Relaxed structures: Cs3Li3As2

In Cs3Li3As2, one As atom in 8 was replaced by S, Sn or Te. All runs used one cell of 32 atoms, in which the atoms and the lattice relaxed.

Cs3Li3As2 (R-3m), relaxed in PBEsol (VASP):
{"group": "R-3m", "cell": {"a": 6.405, "c": 22.13}, "sites": [["As", "6c", 0, 0, 0.2412], ["Cs", "3a", 0, 0, 0], ["Cs", "6c", 0, 0, 0.4017], ["Li", "9d", 0, 0.5, 0.5]]}

S substituting for As in Cs3Li3As2 (R-3m), 1 in 8, relaxed in PBEsol (VASP) (doubtful):
{"group": "R3m", "cell": {"a": 12.765, "c": 22.177}, "sites": [["As", "3a", 0, 0, 0.7542], ["As", "9b", 0.1669, 0.3338, 0.0942], ["As", "9b", 0.1698, 0.3395, 0.5758], ["Cs", "3a", 0, 0, 0.392], ["Cs", "3a", 0, 0, 0.5901], ["Cs", "3a", 0, 0, 0.9942], ["Cs", "9b", 0.1691, 0.3381, 0.7355], ["Cs", "9b", 0.17, 0.34, 0.9338], ["Cs", "9b", 0.1782, 0.3563, 0.3378], ["Li", "9b", 0.0834, 0.1668, 0.168], ["Li", "9b", 0.1635, 0.0817, 0.8322], ["Li", "18c", 0.0027, 0.2522, 0.501], ["S", "3a", 0, 0, 0.2317]]}

Sn substituting for As in Cs3Li3As2 (R-3m), 1 in 8, spin-polarized, relaxed in PBEsol (VASP):
{"group": "R3m", "cell": {"a": 12.896, "c": 22.428}, "sites": [["As", "3a", 0, 0, 0.7625], ["As", "9b", 0.0038, 0.5019, 0.2394], ["As", "9b", 0.1686, 0.3372, 0.0894], ["Cs", "3a", 0, 0, 0.0004], ["Cs", "3a", 0, 0, 0.4177], ["Cs", "3a", 0, 0, 0.6044], ["Cs", "9b", 0.0042, 0.5021, 0.3989], ["Cs", "9b", 0.0101, 0.505, 0.5976], ["Cs", "9b", 0.0111, 0.5056, 0.0039], ["Li", "9b", 0.0841, 0.1681, 0.1584], ["Li", "9b", 0.1689, 0.0845, 0.8338], ["Li", "18c", 0.0833, 0.4129, 0.1671], ["Sn", "3a", 0, 0, 0.2482]]}

Te substituting for As in Cs3Li3As2 (R-3m), 1 in 8, relaxed in PBEsol (VASP):
{"group": "R3m", "cell": {"a": 12.87, "c": 22.444}, "sites": [["As", "3a", 0, 0, 0.7574], ["As", "9b", 0.1676, 0.3352, 0.5735], ["As", "9b", 0.1684, 0.3367, 0.0913], ["Cs", "3a", 0, 0, 0.4105], ["Cs", "3a", 0, 0, 0.5987], ["Cs", "3a", 0, 0, 0.9984], ["Cs", "9b", 0.001, 0.5005, 0.3994], ["Cs", "9b", 0.0086, 0.5043, 0.5996], ["Cs", "9b", 0.1691, 0.3382, 0.3368], ["Li", "9b", 0.088, 0.176, 0.1639], ["Li", "9b", 0.1658, 0.0829, 0.832], ["Li", "18c", 0.0005, 0.2515, 0.5002], ["Te", "3a", 0, 0, 0.244]]}
